Relaxed structures from a DFT study of these cases:
- Mo(C6H6)2 adsorbed on a full inhibitor layer of aniline (bound by aniline + OH* → C6H6N* + H2O; 4.5 per nm²) on amorphous Al2O3 with 7.2 OH per nm²
- the reaction [C6H6N]* + Mo(C6H6)2 → [C6H6N]Mo(C6H6)* + C6H6 at a full inhibitor layer of aniline (bound by aniline + OH* → C6H6N* + H2O; 4.5 per nm²) on amorphous Al2O3 with 7.2 OH per nm²
- the reaction Mo(C6H6)2 → Mo(C6H6)* + C6H6 at a full inhibitor layer of aniline (bound by aniline + OH* → C6H6N* + H2O; 4.5 per nm²) on amorphous Al2O3 with 7.2 OH per nm²
- Mo(C6H6)2 adsorbed on a full inhibitor layer of aniline (bound by aniline + OH* → C6H6N* + H2O; 4.5 per nm²), less one molecule per cell, on amorphous Al2O3 with 7.2 OH per nm²
- the reaction [C6H6N]* + Mo(C6H6)2 → [C6H6N]Mo(C6H6)* + C6H6 at a full inhibitor layer of aniline (bound by aniline + OH* → C6H6N* + H2O; 4.5 per nm²), less one molecule per cell, on amorphous Al2O3 with 7.2 OH per nm²
- the reaction Mo(C6H6)2 → Mo(C6H6)* + C6H6 at a full inhibitor layer of aniline (bound by aniline + OH* → C6H6N* + H2O; 4.5 per nm²), less one molecule per cell, on amorphous Al2O3 with 7.2 OH per nm²

They can include metastable forms and reference structures, such as a clean host or a free molecule. Learned potentials proposed many of the starting structures, and made any amorphous part.

A slab (Al36C42H51MoN5O56), relaxed in r2SCAN+rVV10 with the first 52 atoms held:
191
Lattice="10.3634 0 0 -0.0736 10.699 0 0 0 35" pbc="T T F"
H 0.559 4.656 6
H 9.607 0.713 6.199
H 5.632 10.403 6.731
O 0.467 5.129 6.829
O 9.748 10.666 6.761
H 9.216 6.821 7.071
O 5.081 10.394 7.52
H 5.85 3.325 7.611
H 1.074 0.032 7.696
O 8.667 6.339 7.703
O 9.895 2.857 7.856
O 7.309 9.059 7.923
O 7.394 1.112 8.008
O 5.21 2.731 8.013
O 2.407 3.369 8.13
Al 9.449 4.684 8.081
Al 1.776 5.05 8.104
O 2.843 6.349 8.106
Al 8.641 10.293 8.097
O 1.708 0.529 8.281
Al 1.059 2.227 8.485
Al 5.694 1.061 8.626
O 7.882 4.029 8.639
O 9.609 8.793 8.656
Al 8.473 2.212 8.85
Al 5.698 9.097 8.78
Al 8.071 7.672 8.858
O 3.776 9.044 9.201
Al 3.864 3.176 9.336
O 0.419 4.942 9.326
O 9.387 0.712 9.424
Al 3.141 7.388 9.432
O 4.031 1.361 9.509
O 6.329 7.542 9.528
Al 2.936 10.63 9.5
O 5.972 10.427 9.972
Al 6.879 4.149 10.114
O 0.801 2.328 10.245
O 5.134 4.168 10.174
Al 10.305 8.272 10.16
O 1.593 7.613 10.329
O 9.011 7.104 10.36
O 7.605 2.534 10.503
O 2.728 4.054 10.619
Al 0.226 0.58 10.739
O 4.096 6.629 10.674
Al 0.954 4.024 10.781
O 1.936 10.629 10.955
O 7.274 5.504 11.122
Al 5.875 6.843 11.183
O 9.971 9.604 11.252
Al 4.009 4.947 11.604
Al 5.867 10.111 11.639
Al 8.894 5.932 11.712
O 10.071 4.552 11.956
Al 7.997 1.805 12.09
Al 1.993 7.285 12.082
O 9.721 1.316 12.204
O 6.367 8.458 12.215
O 4.379 10.556 12.507
O 6.871 0.529 12.594
O 2.491 5.662 12.564
O 5.244 5.955 12.613
O 0.286 7.429 12.665
Al 2.54 10.398 12.684
O 4.471 3.584 12.783
Al 10.096 9.126 12.904
O 7.571 3.112 13.148
O 2.742 8.547 13.069
O 2.311 1.423 13.323
O 8.636 5.927 13.517
O 0.87 10.243 13.533
Al 0.356 1.226 13.725
Al 5.989 3.376 13.75
Al 3.51 2.541 13.807
Al 9.737 4.35 13.827
Al 7.093 8.551 13.902
Al 5.401 0.235 14.029
O 8.84 8.577 13.975
Al 2.282 5.409 14.295
Al 5.161 6.176 14.31
O 0.265 2.892 14.366
O 5.086 1.919 14.491
O 0.583 5.52 14.54
Al 9.969 7.038 14.475
H 1.647 3.363 14.837
O 2.611 3.734 14.791
O 6.512 7.168 14.792
O 6.669 10.033 14.85
O 6.028 4.727 14.911
O 3.519 6.58 14.863
O 3.99 9.911 14.919
O 9.38 0.895 14.957
Al 2.879 8.337 14.951
Al 7.652 5.604 15.096
O 1.027 8.048 15.166
O 8.658 4.129 15.305
Al 8.095 0.056 15.818
Al 9.304 2.546 15.812
H 4.088 9.92 15.891
H 6.763 2.138 16.029
H 2.012 1.551 16.061
N 8.877 6.717 16.09
H 0.949 8.103 16.13
H 8.485 7.633 16.332
N 7.526 1.735 16.57
N 2.971 8.572 16.855
H 1.061 6.264 17.04
H 4.718 6.522 16.979
N 8.766 9.608 17.018
H 9.778 9.69 17.044
H 4.035 0.673 17.146
C 2.043 1.461 17.142
H 2.472 9.401 17.173
C 9.295 6.132 17.347
N 10.272 2.622 17.355
H 5.382 3.045 17.504
H 6.207 9.261 17.632
C 0.263 5.981 17.715
C 3.175 0.936 17.753
C 7.179 1.945 17.945
C 0.977 1.971 17.911
C 4.234 6.762 17.916
H 7.256 5.867 17.967
C 3.316 7.822 17.971
H 9.745 3.089 18.087
C 8.3 5.72 18.235
C 6.025 2.649 18.287
C 8.271 9.205 18.257
C 6.892 9.089 18.461
H 8.887 0.9 18.72
C 7.988 1.443 18.966
H 5.319 5.265 18.977
C 0.593 5.44 18.953
C 3.26 0.793 19.132
C 4.583 6.055 19.057
H 1.639 5.332 19.216
C 2.769 8.126 19.234
H 10.203 9.013 19.18
C 1.081 1.818 19.312
C 9.13 8.941 19.331
H 2.07 8.952 19.312
C 8.624 5.175 19.467
H 4.147 0.374 19.588
C 5.671 2.816 19.622
C 6.39 8.77 19.714
C 9.96 5.034 19.832
C 2.185 1.226 19.902
H 0.275 2.197 19.932
H 4.751 3.333 19.867
H 5.319 8.703 19.852
H 7.833 4.858 20.137
C 7.628 1.61 20.294
C 4.037 6.367 20.296
C 3.127 7.417 20.37
C 6.47 2.299 20.634
C 8.622 8.603 20.575
H 10.219 4.596 20.79
C 7.247 8.525 20.78
H 2.209 1.129 20.983
H 2.277 3.836 20.979
H 8.247 1.168 21.065
H 4.326 5.818 21.183
H 2.689 7.69 21.324
H 9.308 8.401 21.391
H 6.189 2.423 21.673
H 6.848 8.268 21.753
H 0.003 1.028 21.922
C 2.473 3.969 22.037
H 3.818 2.27 22.159
H 1.185 5.706 22.24
H 8.975 3.058 22.397
C 3.351 3.081 22.706
C 1.855 5.025 22.751
C 10.346 1.455 22.919
C 9.559 2.602 23.189
H 1.29 10.692 23.739
Mo 1.347 3.065 23.802
C 0.755 0.866 23.949
C 3.602 3.241 24.091
C 2.11 5.188 24.134
C 9.541 3.156 24.493
H 4.257 2.548 24.606
H 8.946 4.037 24.698
H 1.624 5.986 24.684
C 2.981 4.295 24.805
C 0.74 1.421 25.252
C 10.312 2.565 25.524
H 3.165 4.412 25.866
H 1.344 0.981 26.037
H 10.312 3 26.516

A slab (Al36C42H51MoN5O56), relaxed in r2SCAN+rVV10 with the first 52 atoms held:
191
Lattice="10.3634 0 0 -0.0736 10.699 0 0 0 35" pbc="T T F"
H 0.559 4.656 6
H 9.607 0.713 6.199
H 5.632 10.403 6.731
O 0.467 5.129 6.829
O 9.748 10.666 6.761
H 9.216 6.821 7.071
O 5.081 10.394 7.52
H 5.85 3.325 7.611
H 1.074 0.032 7.696
O 8.667 6.339 7.703
O 9.895 2.857 7.856
O 7.309 9.059 7.923
O 7.394 1.112 8.008
O 5.21 2.731 8.013
O 2.407 3.369 8.13
Al 9.449 4.684 8.081
Al 1.776 5.05 8.104
O 2.843 6.349 8.106
Al 8.641 10.293 8.097
O 1.708 0.529 8.281
Al 1.059 2.227 8.485
Al 5.694 1.061 8.626
O 7.882 4.029 8.639
O 9.609 8.793 8.656
Al 8.473 2.212 8.85
Al 5.698 9.097 8.78
Al 8.071 7.672 8.858
O 3.776 9.044 9.201
Al 3.864 3.176 9.336
O 0.419 4.942 9.326
O 9.387 0.712 9.424
Al 3.141 7.388 9.432
O 4.031 1.361 9.509
O 6.329 7.542 9.528
Al 2.936 10.63 9.5
O 5.972 10.427 9.972
Al 6.879 4.149 10.114
O 0.801 2.328 10.245
O 5.134 4.168 10.174
Al 10.305 8.272 10.16
O 1.593 7.613 10.329
O 9.011 7.104 10.36
O 7.605 2.534 10.503
O 2.728 4.054 10.619
Al 0.226 0.58 10.739
O 4.096 6.629 10.674
Al 0.954 4.024 10.781
O 1.936 10.629 10.955
O 7.274 5.504 11.122
Al 5.875 6.843 11.183
O 9.971 9.604 11.252
Al 4.009 4.947 11.604
Al 5.866 10.111 11.639
Al 8.893 5.932 11.711
O 10.072 4.555 11.955
Al 7.997 1.805 12.09
Al 1.995 7.287 12.083
O 9.72 1.312 12.206
O 6.368 8.46 12.216
O 4.381 10.56 12.508
O 6.872 0.528 12.595
O 2.491 5.662 12.564
O 5.245 5.955 12.611
O 0.29 7.434 12.67
Al 2.542 10.399 12.683
O 4.468 3.586 12.79
Al 10.097 9.13 12.904
O 7.569 3.111 13.148
O 2.746 8.548 13.069
O 2.314 1.423 13.328
O 8.638 5.932 13.515
O 0.874 10.244 13.531
Al 0.36 1.226 13.725
Al 3.513 2.54 13.817
Al 5.989 3.378 13.753
Al 9.74 4.355 13.825
Al 7.097 8.558 13.904
Al 5.411 0.238 14.029
O 8.844 8.583 13.979
Al 2.284 5.408 14.295
Al 5.163 6.178 14.308
O 0.261 2.894 14.353
O 5.091 1.919 14.495
O 0.585 5.523 14.541
Al 9.974 7.043 14.476
O 2.616 3.736 14.803
O 6.511 7.173 14.789
H 1.659 3.365 14.862
O 6.031 4.731 14.91
O 3.52 6.58 14.86
O 4.009 9.9 14.919
O 6.681 10.041 14.856
O 9.398 0.89 14.97
Al 2.886 8.337 14.952
Al 7.654 5.608 15.092
O 1.035 8.05 15.176
O 8.66 4.135 15.304
Al 8.108 0.06 15.832
Al 9.316 2.553 15.807
H 4.122 9.893 15.889
H 1.977 1.435 16.051
H 6.779 2.138 16.058
N 8.872 6.731 16.083
H 0.957 8.093 16.14
H 8.472 7.646 16.315
N 7.554 1.74 16.586
N 2.998 8.566 16.859
H 1.04 6.21 17.034
H 4.764 6.542 16.95
H 4.005 0.576 17.149
C 2.046 1.449 17.136
N 8.749 9.622 17.059
H 9.762 9.682 17.103
H 2.494 9.388 17.189
N 10.312 2.683 17.325
C 9.273 6.163 17.352
H 5.385 2.973 17.535
H 6.171 9.348 17.63
C 0.236 5.983 17.722
C 3.179 0.934 17.756
C 1.027 2.059 17.895
C 4.253 6.736 17.884
C 7.235 1.963 17.966
H 9.813 3.206 18.039
H 7.226 5.974 17.975
C 3.329 7.789 17.959
C 8.265 5.805 18.248
C 6.063 2.632 18.314
C 8.222 9.227 18.287
C 6.836 9.142 18.467
H 9 1.003 18.735
H 5.308 5.188 18.897
C 8.087 1.524 18.982
C 0.549 5.474 18.979
C 4.573 5.976 18.996
C 3.315 0.92 19.137
H 1.588 5.326 19.244
C 2.766 8.051 19.225
H 10.132 8.964 19.24
C 1.184 2.04 19.299
H 2.075 8.884 19.323
C 9.054 8.918 19.372
C 8.572 5.301 19.501
H 4.203 0.512 19.6
C 5.732 2.829 19.65
C 6.303 8.799 19.7
H 5.228 8.749 19.816
C 2.298 1.484 19.901
H 0.407 2.486 19.909
H 4.792 3.307 19.896
C 9.905 5.142 19.873
H 7.773 5.035 20.182
C 3.991 6.229 20.232
C 7.758 1.742 20.311
C 3.089 7.283 20.333
C 8.515 8.551 20.594
C 6.578 2.388 20.657
C 7.135 8.499 20.773
H 10.154 4.747 20.851
H 2.376 1.496 20.981
H 8.433 1.388 21.081
H 4.246 5.63 21.098
H 2.62 7.498 21.287
H 9.177 8.298 21.415
H 1.083 9.036 21.429
H 6.315 2.537 21.698
H 6.713 8.215 21.729
H 9.608 10.603 21.998
C 1.275 9.861 22.104
C 0.301 0.06 22.424
H 3.365 9.353 22.426
C 2.561 10.038 22.671
C 0.538 1.137 23.312
C 2.871 0.414 23.563
H 10.095 1.814 23.572
C 1.823 1.312 23.885
H 3.85 0.54 24.01
H 9.279 7.686 24.257
H 1.262 6.839 24.443
Mo 1.041 9.898 24.366
H 2 2.124 24.581
C 9.99 8.193 24.9
C 0.955 7.712 25.007
H 8.579 9.715 25.538
C 9.592 9.342 25.628
C 1.885 8.379 25.842
H 2.902 8.015 25.92
C 0.159 10.009 26.462
C 1.487 9.528 26.57
H 10.294 0.196 27.009
H 2.201 10.044 27.2

A slab (Al36C42H51MoN5O56), relaxed in r2SCAN+rVV10 with the first 52 atoms held:
191
Lattice="10.3634 0 0 -0.0736 10.699 0 0 0 35" pbc="T T F"
H 0.559 4.656 6
H 9.607 0.713 6.199
H 5.632 10.403 6.731
O 0.467 5.129 6.829
O 9.748 10.666 6.761
H 9.216 6.821 7.071
O 5.081 10.394 7.52
H 5.85 3.325 7.611
H 1.074 0.032 7.696
O 8.667 6.339 7.703
O 9.895 2.857 7.856
O 7.309 9.059 7.923
O 7.394 1.112 8.008
O 5.21 2.731 8.013
O 2.407 3.369 8.13
Al 9.449 4.684 8.081
Al 1.776 5.05 8.104
O 2.843 6.349 8.106
Al 8.641 10.293 8.097
O 1.708 0.529 8.281
Al 1.059 2.227 8.485
Al 5.694 1.061 8.626
O 7.882 4.029 8.639
O 9.609 8.793 8.656
Al 8.473 2.212 8.85
Al 5.698 9.097 8.78
Al 8.071 7.672 8.858
O 3.776 9.044 9.201
Al 3.864 3.176 9.336
O 0.419 4.942 9.326
O 9.387 0.712 9.424
Al 3.141 7.388 9.432
O 4.031 1.361 9.509
O 6.329 7.542 9.528
Al 2.936 10.63 9.5
O 5.972 10.427 9.972
Al 6.879 4.149 10.114
O 0.801 2.328 10.245
O 5.134 4.168 10.174
Al 10.305 8.272 10.16
O 1.593 7.613 10.329
O 9.011 7.104 10.36
O 7.605 2.534 10.503
O 2.728 4.054 10.619
Al 0.226 0.58 10.739
O 4.096 6.629 10.674
Al 0.954 4.024 10.781
O 1.936 10.629 10.955
O 7.274 5.504 11.122
Al 5.875 6.843 11.183
O 9.971 9.604 11.252
Al 4.009 4.947 11.604
Al 5.867 10.11 11.639
Al 8.894 5.932 11.712
O 10.071 4.553 11.956
Al 7.997 1.805 12.09
Al 1.993 7.285 12.082
O 9.721 1.315 12.204
O 6.367 8.458 12.215
O 4.379 10.557 12.506
O 6.871 0.529 12.593
O 2.491 5.662 12.564
O 5.244 5.956 12.613
O 0.285 7.429 12.665
Al 2.54 10.398 12.684
O 4.471 3.584 12.784
Al 10.096 9.125 12.904
O 7.571 3.111 13.149
O 2.742 8.547 13.068
O 2.311 1.422 13.324
O 8.636 5.927 13.518
O 0.87 10.243 13.532
Al 0.356 1.225 13.724
Al 3.511 2.54 13.807
Al 5.989 3.376 13.75
Al 9.737 4.35 13.826
Al 7.094 8.552 13.903
Al 5.402 0.235 14.028
O 8.84 8.577 13.976
Al 2.282 5.41 14.296
Al 5.161 6.176 14.31
O 0.263 2.891 14.363
O 5.086 1.919 14.491
O 0.583 5.519 14.54
Al 9.969 7.037 14.476
H 1.651 3.364 14.842
O 2.612 3.735 14.793
O 6.511 7.168 14.792
O 6.67 10.034 14.85
O 6.029 4.727 14.911
O 3.519 6.58 14.863
O 3.992 9.909 14.918
O 9.381 0.893 14.958
Al 2.879 8.337 14.951
Al 7.652 5.604 15.097
O 1.027 8.047 15.166
O 8.658 4.13 15.306
Al 8.096 0.056 15.82
Al 9.306 2.546 15.809
H 4.09 9.916 15.89
H 2.017 1.538 16.047
H 6.766 2.138 16.033
N 8.876 6.72 16.089
H 0.951 8.101 16.13
H 8.484 7.637 16.329
N 7.53 1.736 16.572
N 2.97 8.575 16.854
H 4.724 6.535 16.989
N 8.757 9.608 17.026
H 4.043 0.666 17.131
C 2.052 1.457 17.129
H 1.054 6.25 17.051
H 9.769 9.683 17.058
H 2.469 9.404 17.17
N 10.283 2.624 17.346
C 9.285 6.135 17.35
H 5.383 3.038 17.505
H 6.192 9.273 17.624
C 3.185 0.934 17.739
C 0.251 5.975 17.722
C 0.99 1.974 17.9
C 7.187 1.95 17.947
C 4.228 6.767 17.922
H 7.241 5.891 17.963
C 3.304 7.822 17.972
H 9.761 3.095 18.079
C 8.283 5.734 18.234
C 6.031 2.651 18.288
C 8.251 9.211 18.263
C 6.87 9.101 18.459
H 8.901 0.915 18.724
C 8.001 1.458 18.97
H 5.308 5.271 18.988
C 0.571 5.429 18.962
C 3.275 0.797 19.119
C 4.567 6.056 19.063
H 1.615 5.311 19.229
C 2.743 8.119 19.23
H 10.176 9.014 19.201
C 1.1 1.83 19.301
H 2.04 8.942 19.304
C 9.102 8.947 19.345
C 8.597 5.186 19.467
H 4.163 0.378 19.574
C 5.681 2.827 19.624
C 6.359 8.786 19.708
C 9.931 5.032 19.836
H 5.287 8.721 19.839
C 2.204 1.238 19.89
H 0.298 2.217 19.92
H 4.758 3.341 19.867
H 7.802 4.876 20.134
C 7.646 1.636 20.297
C 4.005 6.359 20.297
C 3.088 7.405 20.366
C 6.486 2.323 20.636
C 8.584 8.615 20.586
H 10.181 4.588 20.794
C 7.208 8.542 20.781
H 2.234 1.151 20.972
H 2.259 3.818 21.011
H 8.269 1.204 21.071
H 4.284 5.806 21.185
H 2.635 7.668 21.316
H 9.263 8.414 21.407
H 6.209 2.455 21.675
H 10.34 1.074 21.838
H 6.801 8.288 21.752
H 3.907 2.304 22.113
C 2.47 3.93 22.068
H 1.092 5.586 22.352
H 8.947 2.967 22.71
C 3.412 3.075 22.692
C 1.81 4.928 22.828
C 0.047 1.369 22.878
H 1.488 10.585 23.349
C 9.622 2.437 23.373
C 0.945 0.689 23.737
Mo 1.444 2.909 23.823
C 3.683 3.206 24.077
C 2.081 5.061 24.212
H 4.385 2.534 24.558
C 9.726 2.82 24.735
C 3.014 4.198 24.838
H 1.556 5.808 24.797
C 1.048 1.07 25.098
H 9.138 3.648 25.112
C 0.255 2.134 25.596
H 1.748 0.562 25.752
H 3.204 4.285 25.902
H 0.348 2.44 26.632

A slab (Al36C42H51MoN5O56), relaxed in r2SCAN+rVV10 with the first 52 atoms held:
191
Lattice="10.3634 0 0 -0.0736 10.699 0 0 0 35" pbc="T T F"
H 0.559 4.656 6
H 9.607 0.713 6.199
H 5.632 10.403 6.731
O 0.467 5.129 6.829
O 9.748 10.666 6.761
H 9.216 6.821 7.071
O 5.081 10.394 7.52
H 5.85 3.325 7.611
H 1.074 0.032 7.696
O 8.667 6.339 7.703
O 9.895 2.857 7.856
O 7.309 9.059 7.923
O 7.394 1.112 8.008
O 5.21 2.731 8.013
O 2.407 3.369 8.13
Al 9.449 4.684 8.081
Al 1.776 5.05 8.104
O 2.843 6.349 8.106
Al 8.641 10.293 8.097
O 1.708 0.529 8.281
Al 1.059 2.227 8.485
Al 5.694 1.061 8.626
O 7.882 4.029 8.639
O 9.609 8.793 8.656
Al 8.473 2.212 8.85
Al 5.698 9.097 8.78
Al 8.071 7.672 8.858
O 3.776 9.044 9.201
Al 3.864 3.176 9.336
O 0.419 4.942 9.326
O 9.387 0.712 9.424
Al 3.141 7.388 9.432
O 4.031 1.361 9.509
O 6.329 7.542 9.528
Al 2.936 10.63 9.5
O 5.972 10.427 9.972
Al 6.879 4.149 10.114
O 0.801 2.328 10.245
O 5.134 4.168 10.174
Al 10.305 8.272 10.16
O 1.593 7.613 10.329
O 9.011 7.104 10.36
O 7.605 2.534 10.503
O 2.728 4.054 10.619
Al 0.226 0.58 10.739
O 4.096 6.629 10.674
Al 0.954 4.024 10.781
O 1.936 10.629 10.955
O 7.274 5.504 11.122
Al 5.875 6.843 11.183
O 9.971 9.604 11.252
Al 4.009 4.947 11.604
Al 5.877 10.102 11.628
Al 8.896 5.929 11.722
O 10.064 4.537 11.965
Al 8.019 1.806 12.083
Al 1.982 7.29 12.073
O 9.732 1.286 12.245
O 6.383 8.457 12.214
O 6.871 0.551 12.549
O 2.478 5.681 12.546
O 4.376 10.547 12.468
O 5.24 5.958 12.614
O 4.514 3.568 12.743
O 0.272 7.419 12.671
Al 2.537 10.383 12.681
Al 10.078 9.117 12.902
O 2.737 8.542 13.056
O 7.646 3.122 13.167
O 2.312 1.379 13.332
O 8.622 5.911 13.539
O 0.862 10.2 13.571
Al 6.025 3.366 13.722
Al 0.347 1.175 13.796
Al 3.532 2.512 13.751
Al 9.676 4.297 13.842
Al 7.092 8.553 13.91
Al 5.407 0.233 13.975
O 8.844 8.563 13.999
Al 2.243 5.424 14.273
Al 5.158 6.154 14.314
O 5.133 1.909 14.42
O 0.188 2.837 14.432
Al 9.965 7.019 14.483
O 2.542 3.726 14.551
O 0.54 5.483 14.557
H 1.611 3.33 14.704
O 6.505 7.161 14.786
O 6.679 10.072 14.783
O 6.045 4.711 14.898
O 3.519 6.556 14.861
Al 2.917 8.323 14.923
O 4.048 9.865 14.869
O 9.401 0.817 15.12
Al 7.648 5.604 15.117
O 1.082 7.957 15.202
O 8.643 4.124 15.372
H 4.169 9.803 15.846
Al 8.006 0.052 15.891
Al 9.271 2.521 15.901
N 8.827 6.768 16.123
H 8.365 7.686 16.25
H 1.093 7.799 16.158
H 6.792 2.243 16.336
H 3.907 0.917 16.512
N 7.602 1.777 16.739
H 5.032 3.099 16.723
H 1.445 0.762 16.837
C 3.341 1.797 16.772
N 3.106 8.59 16.828
C 1.973 1.707 16.939
C 3.984 3.013 16.942
H 5.423 7.212 16.946
H 5.751 0.022 17.114
N 8.017 9.417 17.138
H 2.435 9.257 17.202
C 1.25 2.84 17.327
C 3.271 4.135 17.33
N 10.237 2.703 17.533
C 1.904 4.057 17.522
H 3.774 5.08 17.465
C 9.226 6.431 17.465
H 8.902 9.129 17.532
H 7.883 4.76 17.634
H 0.229 8.091 17.727
H 1.336 4.924 17.846
C 4.782 7.094 17.813
H 9.89 3.589 17.91
C 3.578 7.809 17.879
C 5.873 10.176 18.031
C 7.522 1.949 18.176
H 5.999 3.448 18.194
C 8.595 5.393 18.15
C 10.107 7.236 18.192
C 7.045 9.422 18.161
H 8.928 0.339 18.548
C 6.641 2.809 18.777
H 6.157 5.811 18.829
C 5.202 6.318 18.886
H 4.228 0.304 18.976
C 8.391 1.18 19.003
C 2.881 7.767 19.092
C 5.008 10.346 19.096
H 2.025 8.423 19.194
H 2.904 2.422 19.383
C 7.252 8.755 19.371
C 8.831 5.154 19.5
H 8.13 8.139 19.496
C 10.293 7.041 19.56
H 2.35 0.034 19.841
Mo 10.279 1.812 19.812
H 8.318 4.338 19.995
C 4.436 6.201 20.039
C 2.167 2.18 20.137
C 3.275 6.956 20.142
H 0.536 7.732 20.125
C 6.522 2.864 20.193
C 9.668 5.998 20.217
C 5.238 9.705 20.304
C 1.824 0.826 20.358
C 8.2 1.128 20.433
H 1.578 4.252 20.424
C 6.352 8.884 20.417
H 5.79 3.539 20.621
C 1.38 3.221 20.693
H 4.767 5.583 20.864
H 8.394 0.202 20.96
C 7.258 2.039 20.995
H 2.691 6.937 21.056
H 4.549 9.832 21.131
C 0.826 0.501 21.334
H 9.819 5.851 21.279
H 6.529 8.333 21.334
H 0.498 10.168 21.538
C 0.374 2.895 21.66
C 0.181 1.542 22.042
H 7.085 2.022 22.067
H 10.139 3.673 22.118
H 8.57 8.51 22.446
H 9.746 1.294 22.73
H 6.761 10.131 22.916
C 8.653 9.184 23.292
C 7.634 10.093 23.557
H 0.217 8.445 23.893
C 9.784 9.151 24.1
C 7.821 0.268 24.632
H 7.027 0.977 24.839
C 9.899 10.031 25.17
C 8.954 0.239 25.437
H 0.421 10.011 25.794
H 9.044 0.925 26.271

A slab (Al36C36H45MoN5O56), relaxed in r2SCAN+rVV10 with the first 52 atoms held:
179
Lattice="10.3634 0 0 -0.0736 10.699 0 0 0 35" pbc="T T F"
H 0.559 4.656 6
H 9.607 0.713 6.199
H 5.632 10.403 6.731
O 0.467 5.129 6.829
O 9.748 10.666 6.761
H 9.216 6.821 7.071
O 5.081 10.394 7.52
H 5.85 3.325 7.611
H 1.074 0.032 7.696
O 8.667 6.339 7.703
O 9.895 2.857 7.856
O 7.309 9.059 7.923
O 7.394 1.112 8.008
O 5.21 2.731 8.013
O 2.407 3.369 8.13
Al 9.449 4.684 8.081
Al 1.776 5.05 8.104
O 2.843 6.349 8.106
Al 8.641 10.293 8.097
O 1.708 0.529 8.281
Al 1.059 2.227 8.485
Al 5.694 1.061 8.626
O 7.882 4.029 8.639
O 9.609 8.793 8.656
Al 8.473 2.212 8.85
Al 5.698 9.097 8.78
Al 8.071 7.672 8.858
O 3.776 9.044 9.201
Al 3.864 3.176 9.336
O 0.419 4.942 9.326
O 9.387 0.712 9.424
Al 3.141 7.388 9.432
O 4.031 1.361 9.509
O 6.329 7.542 9.528
Al 2.936 10.63 9.5
O 5.972 10.427 9.972
Al 6.879 4.149 10.114
O 0.801 2.328 10.245
O 5.134 4.168 10.174
Al 10.305 8.272 10.16
O 1.593 7.613 10.329
O 9.011 7.104 10.36
O 7.605 2.534 10.503
O 2.728 4.054 10.619
Al 0.226 0.58 10.739
O 4.096 6.629 10.674
Al 0.954 4.024 10.781
O 1.936 10.629 10.955
O 7.274 5.504 11.122
Al 5.875 6.843 11.183
O 9.971 9.604 11.252
Al 4.009 4.947 11.604
Al 5.865 10.105 11.628
Al 8.897 5.931 11.719
O 10.066 4.54 11.964
Al 8.016 1.807 12.086
Al 1.987 7.283 12.074
O 9.732 1.29 12.248
O 6.375 8.461 12.214
O 4.37 10.562 12.477
O 6.861 0.553 12.55
O 2.479 5.667 12.552
O 5.243 5.955 12.61
O 0.277 7.42 12.663
Al 2.533 10.389 12.676
O 4.497 3.574 12.765
Al 10.087 9.12 12.901
O 2.742 8.543 13.049
O 7.628 3.114 13.172
O 2.312 1.39 13.342
O 8.631 5.922 13.531
O 0.868 10.21 13.562
Al 6.016 3.368 13.739
Al 0.356 1.189 13.801
Al 3.533 2.511 13.781
Al 9.695 4.315 13.841
Al 7.096 8.559 13.906
Al 5.425 0.235 13.977
O 8.848 8.57 13.987
Al 2.26 5.404 14.28
Al 5.166 6.154 14.31
O 5.123 1.906 14.444
O 0.2 2.856 14.431
Al 9.977 7.026 14.473
O 0.559 5.489 14.559
O 2.587 3.718 14.665
H 1.654 3.331 14.803
O 6.508 7.168 14.783
O 6.705 10.082 14.782
O 6.048 4.717 14.906
O 3.526 6.542 14.855
Al 2.927 8.303 14.916
O 4.132 9.774 14.866
O 9.427 0.835 15.125
Al 7.653 5.624 15.112
O 1.084 7.975 15.17
O 8.65 4.153 15.356
H 4.324 9.717 15.823
Al 8.027 0.068 15.881
Al 9.267 2.557 15.889
N 8.846 6.793 16.102
H 1.099 7.82 16.127
H 6.788 2.256 16.199
H 8.391 7.713 16.231
N 7.579 1.801 16.653
H 3.44 0.249 16.781
N 3.052 8.521 16.826
H 0.994 0.624 16.901
C 3.058 1.24 16.961
C 1.697 1.443 17.031
H 5.246 6.943 16.956
N 8.076 9.457 17.146
H 4.991 2.075 17.201
C 3.937 2.28 17.204
H 2.403 9.22 17.179
H 5.657 10.632 17.165
C 1.206 2.705 17.384
C 9.232 6.449 17.448
N 10.187 2.826 17.535
C 3.454 3.546 17.505
H 8.975 9.176 17.517
C 2.091 3.769 17.587
H 7.753 4.904 17.627
H 4.129 4.371 17.695
H 0.374 7.99 17.699
H 9.965 3.778 17.829
H 6.013 3.597 17.874
H 1.701 4.747 17.86
C 4.637 6.954 17.853
C 3.505 7.779 17.908
C 7.446 2.045 18.067
C 8.51 5.482 18.144
C 5.905 10.102 18.08
C 10.182 7.179 18.163
C 7.119 9.412 18.182
H 8.791 0.429 18.599
C 6.564 2.967 18.559
H 5.959 5.66 18.917
C 8.242 1.298 18.979
C 5.05 6.245 18.972
H 4.239 0.129 19.086
C 2.871 7.9 19.152
H 2.068 8.625 19.235
C 5.066 10.232 19.176
C 7.401 8.774 19.393
C 8.718 5.238 19.495
C -0.013 6.978 19.531
H 8.324 8.225 19.498
H 2.756 2.303 19.584
Mo 10.087 1.927 19.882
C 6.31 3.062 19.954
H 8.132 4.479 19.999
H 0.659 7.608 20.088
H 1.95 10.691 20.089
C 9.628 6.01 20.2
C 4.346 6.301 20.169
C 1.971 2.148 20.309
H 5.553 3.756 20.299
C 3.258 7.157 20.253
C 7.94 1.312 20.391
C 5.379 9.63 20.385
H 1.524 4.269 20.503
C 6.54 8.876 20.473
C 1.524 0.831 20.56
C 6.955 2.24 20.837
C 1.239 3.264 20.793
H 8.084 0.409 20.971
H 4.676 5.738 21.033
H 2.73 7.274 21.194
H 4.717 9.738 21.235
H 9.765 5.87 21.265
H 6.796 8.373 21.4
C 0.455 0.608 21.486
C 0.162 3.043 21.711
H 0.04 10.301 21.698
H 6.671 2.245 21.884
C 10.21 1.719 22.117
H 9.969 3.874 22.123
H 9.354 1.559 22.76
